Relaxed structures: CoSi2 on InAlAs2(110)

The contact is strained to fit the semiconductor's face, in one or more orientations, and the learned potential PET-MAD chose the terminations. DFT then relaxed each cell, with the semiconductor's middle held.

A periodic cell with two interfaces (Al28As52Co40In24Si79), relaxed in r2SCAN:
223
Lattice="4.1556 5.9013 0 -12.4669 5.9013 0 -4.9364 1.1329 42.0818" pbc="T T T"
As -2.078 1.348 1.039
Al -12.467 5.901 1.039
Al -8.311 5.901 1.039
Al -4.156 5.901 1.039
Al 0 5.901 1.039
As -10.389 7.249 1.039
As -6.233 7.249 1.039
As -2.078 7.249 1.039
In -6.233 2.951 3.117
In -2.078 2.951 3.117
As -8.311 4.554 3.117
As -4.156 4.554 3.117
As 0 4.554 3.117
In -10.389 8.852 3.117
In -6.233 8.852 3.117
As -8.311 10.455 3.117
As -2.078 1.348 5.194
Al -12.467 5.901 5.194
Al -8.311 5.901 5.194
Al -4.156 5.901 5.194
Al 0 5.901 5.194
As -10.389 7.249 5.194
As -6.233 7.249 5.194
As -2.078 7.249 5.194
In -2.062 2.992 7.241
As -8.316 4.516 7.244
In -6.236 2.917 7.306
As -4.171 4.551 7.29
As 0.027 4.587 7.278
In -6.244 8.82 7.301
In -10.38 8.863 7.261
As -8.299 10.46 7.272
As -2.023 1.438 9.34
Al -8.322 5.83 9.325
Al -12.452 5.934 9.331
Al 0.05 5.996 9.328
As -10.357 7.235 9.324
Al -4.188 5.852 9.416
As -6.267 7.195 9.373
As -2.102 7.214 9.388
In -1.996 3.249 11.248
As -8.359 4.42 11.344
In -10.339 8.945 11.286
As 0.155 4.715 11.412
As -8.266 10.507 11.404
As -4.248 4.515 11.522
In -6.298 8.776 11.466
In -6.278 2.829 11.555
As -2.146 6.765 13.347
As -1.866 1.777 13.398
As -10.327 7.383 13.444
Al -8.52 5.566 13.493
Al -12.44 5.936 13.489
As -6.369 7.016 13.509
Al 0.314 6.021 13.565
Al -4.354 5.389 13.915
Si -4.778 8.182 15.234
Si 0.326 3.696 15.284
Si -6.66 5.126 15.299
Si -10.471 5.806 15.332
Si -1.062 7.533 15.292
Si -8.428 8.855 15.345
Si -1.73 0.545 15.423
Co -8.695 4.461 15.703
Co -3.116 6.703 15.704
Co -1.61 2.79 15.753
Co -10.437 8.099 15.78
Co -8.299 11.012 15.809
Co -4.891 3.849 15.87
Co -6.755 7.442 15.89
Co 0.455 5.804 15.954
Si -6.964 2.985 16.615
Si -1.596 5.048 16.621
Si -8.684 6.657 16.718
Si -12.368 7.361 16.71
Si -6.534 9.592 16.695
Si -10.29 10.237 16.739
Si -3.467 2.145 16.794
Si -5.011 6.058 16.755
Si -1.538 2.932 18.134
Si -8.733 4.428 18.126
Si -3.037 6.669 18.098
Si -5.094 3.766 18.179
Si 0.5 5.863 18.238
Si -6.714 7.417 18.222
Si -10.366 8.086 18.18
Si -8.281 11.045 18.186
Co -7.074 2.955 18.886
Co -1.491 5.126 18.923
Co -12.354 7.367 18.95
Co -3.504 2.206 19.024
Co -5.014 5.966 18.999
Co -8.686 6.616 18.957
Co -6.565 9.625 18.962
Co -10.247 10.286 18.992
Si -3.428 4.413 19.83
Si -7.003 5.156 19.753
Si -10.694 5.92 19.784
Si -14.317 6.596 19.788
Si -1.326 7.324 19.768
Si -4.919 8.152 19.773
Si -8.559 8.827 19.751
Si -12.255 9.571 19.763
Si -7.146 2.958 21.215
Si -1.47 5.169 21.25
Si -3.546 2.228 21.306
Si -5.104 5.94 21.294
Si -8.741 6.651 21.259
Si -12.384 7.397 21.255
Si -6.654 9.624 21.266
Si -10.294 10.328 21.28
Co -7.09 5.149 22.041
Co -8.62 8.838 22.048
Co -3.453 4.435 22.098
Co -10.732 5.92 22.077
Co -14.357 6.638 22.086
Co -1.369 7.356 22.056
Co -4.979 8.146 22.066
Co -12.29 9.605 22.061
Si -6.961 7.354 22.828
Si -10.625 8.121 22.843
Si -1.797 2.95 22.876
Si -5.435 3.67 22.859
Si -9.078 4.435 22.873
Si 0.277 5.89 22.889
Si -3.348 6.638 22.885
Si -8.548 11.034 22.869
Si -7.148 5.176 24.345
Si -8.685 8.854 24.346
Si -3.495 4.46 24.381
Si -10.801 5.925 24.363
Si -14.409 6.666 24.368
Si -1.397 7.392 24.355
Si -5.043 8.134 24.356
Si -12.325 9.626 24.363
Co -7.032 7.378 25.128
Co -10.688 8.145 25.142
Co -1.843 2.991 25.172
Co -5.495 3.703 25.152
Co -9.141 4.427 25.166
Co 0.249 5.919 25.214
Co -3.378 6.661 25.184
Co -8.617 11.044 25.179
Si -5.377 5.91 25.923
Si -9.028 6.644 25.891
Si -12.663 7.37 25.918
Si -3.828 2.248 25.967
Si -7.474 2.987 25.97
Si -1.725 5.176 26.01
Si -6.958 9.582 25.979
Si -10.592 10.318 26.026
Si -1.866 2.984 27.424
Si -5.501 3.762 27.417
Si -9.152 4.449 27.438
Si -3.412 6.639 27.416
Si -7.093 7.321 27.38
Si -10.757 8.071 27.397
Si 0.248 5.924 27.474
Si -8.626 11.053 27.458
Co -9.077 6.628 28.195
Co -12.741 7.382 28.214
Co -3.841 2.361 28.28
Co -7.492 3.017 28.313
Co -5.37 5.921 28.283
Co -6.994 9.56 28.335
Co -10.598 10.288 28.385
Co -1.688 5.209 28.452
Si -1.642 7.501 28.759
Si -5.302 8.15 28.76
Si -3.718 4.532 28.928
Si -8.962 8.785 28.863
Si -7.371 5.221 28.979
Si -11.012 5.878 28.975
Si -14.637 6.652 28.98
Si -12.607 9.56 28.99
Al -8.725 6.726 30.529
Al -12.338 7.232 30.548
As -3.553 1.811 30.589
Al -5.135 6.408 30.589
As -3.161 8.1 30.625
As -6.942 8.598 30.626
As -10.757 9.221 30.621
Al -1.277 6.002 30.692
In -3.051 3.613 32.589
In -7.116 3.96 32.623
As -13.08 6.072 32.693
In -7.002 10.178 32.733
As -4.982 5.449 32.811
As -9.026 5.765 32.77
In -11.045 10.428 32.881
As -1.055 5.336 32.994
As -6.986 8.444 34.747
As -7.092 2.463 34.791
Al -4.976 6.985 34.787
Al -0.919 6.975 34.831
Al -9.049 7.103 34.839
As -11.081 8.517 34.752
Al -13.172 7.159 34.868
As -15.411 8.245 34.865
In -7.014 4.084 36.887
In -2.859 4.084 36.887
As -13.248 5.687 36.887
As -9.092 5.687 36.887
As -4.936 5.687 36.887
In -11.17 9.985 36.887
In -7.014 9.985 36.887
As -13.248 11.588 36.887
As -7.014 2.481 38.965
Al -13.248 7.034 38.965
Al -9.092 7.034 38.965
Al -4.936 7.034 38.965
Al -0.781 7.034 38.965
As -15.325 8.382 38.965
As -11.17 8.382 38.965
As -7.014 8.382 38.965
In -7.014 4.084 41.043
In -2.859 4.084 41.043
As -13.248 5.687 41.043
As -9.092 5.687 41.043
As -4.936 5.687 41.043
In -11.17 9.985 41.043
In -7.014 9.985 41.043
As -13.248 11.588 41.043

A periodic cell with two interfaces (Al21As39Co30In18Si56), relaxed in r2SCAN:
164
Lattice="4.1556 5.9013 0 -8.3112 5.9013 0 -3.9177 3.1458 40.7741" pbc="T T T"
Al -4.156 5.901 1.039
Al 0 5.901 1.039
As -6.233 7.249 1.039
As -2.078 7.249 1.039
As 2.078 7.249 1.039
Al -4.156 11.803 1.039
In -2.078 2.951 3.117
As -4.156 4.554 3.117
As 0 4.554 3.117
In -6.233 8.852 3.117
In -2.078 8.852 3.117
As -4.156 10.455 3.117
Al -4.156 5.901 5.194
Al 0 5.901 5.194
As -6.233 7.249 5.194
As -2.078 7.249 5.194
As 2.078 7.249 5.194
Al -4.156 11.803 5.194
As -4.167 4.518 7.235
In -2.065 2.947 7.27
As -0.001 4.566 7.262
In -2.102 8.829 7.295
In -6.233 8.864 7.269
As -4.15 10.467 7.295
Al -4.199 5.877 9.279
Al -0.009 5.955 9.305
As -2.134 7.233 9.388
As -6.224 7.276 9.359
As 2.099 7.251 9.357
Al -4.131 11.806 9.389
In -2.061 3.084 11.316
As -4.276 4.427 11.258
As 0.052 4.578 11.323
In -6.17 8.96 11.379
As -4.117 10.541 11.54
In -2.168 8.709 11.589
Al -4.327 5.518 13.435
As -6.138 7.267 13.403
As -2.077 6.811 13.507
As 1.905 7.538 13.496
Al 0.149 5.588 13.562
Al -8.298 6.102 13.591
Co -9.232 7.35 15.533
Co -7.201 10.359 15.532
Co -2.939 2.909 15.554
Si -0.862 3.702 15.56
Co -5.007 4.486 15.584
Si -7.118 8.126 15.61
Si -2.969 5.221 15.726
Si -5.063 6.712 15.75
Co -2.942 7.407 15.662
Si -0.95 8.191 15.674
Si -3.014 9.691 15.692
Si -5.049 10.954 15.707
Si 1.187 6.557 15.814
Co -1.969 4.371 17.486
Si -8.222 6.664 17.523
Co -6.123 7.415 17.533
Co 0.143 7.431 17.528
Si -1.864 2.159 17.614
Si 0.129 5.136 17.585
Si -6.084 5.16 17.58
Si -1.973 6.666 17.603
Si -3.971 8.117 17.584
Si -6.165 9.637 17.551
Co -4.041 10.345 17.643
Si -4.118 3.761 17.66
Si -0.948 3.703 19.491
Si -2.957 5.148 19.474
Si -5.107 6.694 19.492
Si 1.129 6.676 19.51
Co -9.21 7.369 19.492
Co -2.973 7.37 19.499
Si -7.116 8.111 19.499
Si -0.88 8.121 19.511
Co -7.176 10.353 19.482
Co -5.081 4.464 19.559
Si -3.032 9.622 19.563
Si -5.049 11.044 19.564
Si -1.92 2.195 21.43
Co -1.957 4.437 21.397
Si 0.163 5.147 21.445
Co -6.12 7.381 21.421
Co 0.119 7.382 21.43
Si -4.006 8.106 21.405
Si -6.153 9.615 21.4
Si -4.077 3.718 21.475
Si -6.087 5.141 21.489
Si -8.237 6.668 21.454
Si -1.998 6.678 21.45
Co -4.046 10.335 21.504
Si -0.956 3.735 23.347
Si -2.966 5.167 23.329
Si -5.1 6.647 23.325
Co -3.022 7.418 23.349
Si -7.132 8.09 23.348
Co -5.059 4.409 23.434
Si 1.112 6.662 23.37
Co -9.261 7.409 23.386
Si -0.883 8.088 23.375
Si -3.026 9.644 23.416
Co -7.123 10.315 23.356
Si -5.039 11.076 23.407
Si -2.046 6.718 25.238
Co -6.092 7.355 25.238
Si -8.101 11.023 25.244
Co -1.968 4.483 25.292
Si -8.233 6.714 25.305
Si -10.279 8.082 25.312
Si -4.017 8.124 25.293
Si -6.129 9.616 25.316
Si -4.076 3.684 25.351
Si -6.041 5.144 25.353
Co 0.083 7.33 25.388
Co -4.035 10.384 25.376
Si -9.203 9.544 26.985
Si -3.07 5.24 27.125
Si -7.069 8.015 27.131
Si -5.098 6.714 27.244
Si -2.982 9.666 27.172
Co -0.942 5.868 27.314
Co -9.181 7.436 27.336
Co -3.034 7.464 27.267
Si -0.893 8.141 27.27
Co -7.142 10.286 27.259
Si -5.023 11.123 27.302
Si -7.106 12.632 27.348
Co -5.04 4.457 27.394
Al -3.846 3.478 29.309
Al -3.877 8.555 29.317
Al -8.29 8.735 29.331
As -5.95 10 29.338
As -1.609 4.724 29.439
As -2.015 10.333 29.524
In -6.014 11.912 31.241
As 0.366 7.834 31.318
In -6.043 6.145 31.476
In -1.726 6.289 31.536
As -8.137 7.659 31.524
As -3.927 7.635 31.571
Al -3.877 3.166 33.481
Al -8.073 9.07 33.534
Al -3.941 9.088 33.542
As -10.117 10.436 33.494
As -6.016 10.433 33.457
As -1.835 10.38 33.501
In -5.995 6.096 35.58
In -1.84 6.096 35.58
As -8.073 7.699 35.58
As -3.918 7.699 35.58
In -5.995 11.998 35.58
As -8.073 13.601 35.58
Al -3.918 3.146 37.657
Al -8.073 9.047 37.657
Al -3.918 9.047 37.657
As -10.151 10.395 37.657
As -5.995 10.395 37.657
As -1.84 10.395 37.657
In -5.995 6.096 39.735
In -1.84 6.096 39.735
As -8.073 7.699 39.735
As -3.918 7.699 39.735
In -5.995 11.998 39.735
As -8.073 13.601 39.735
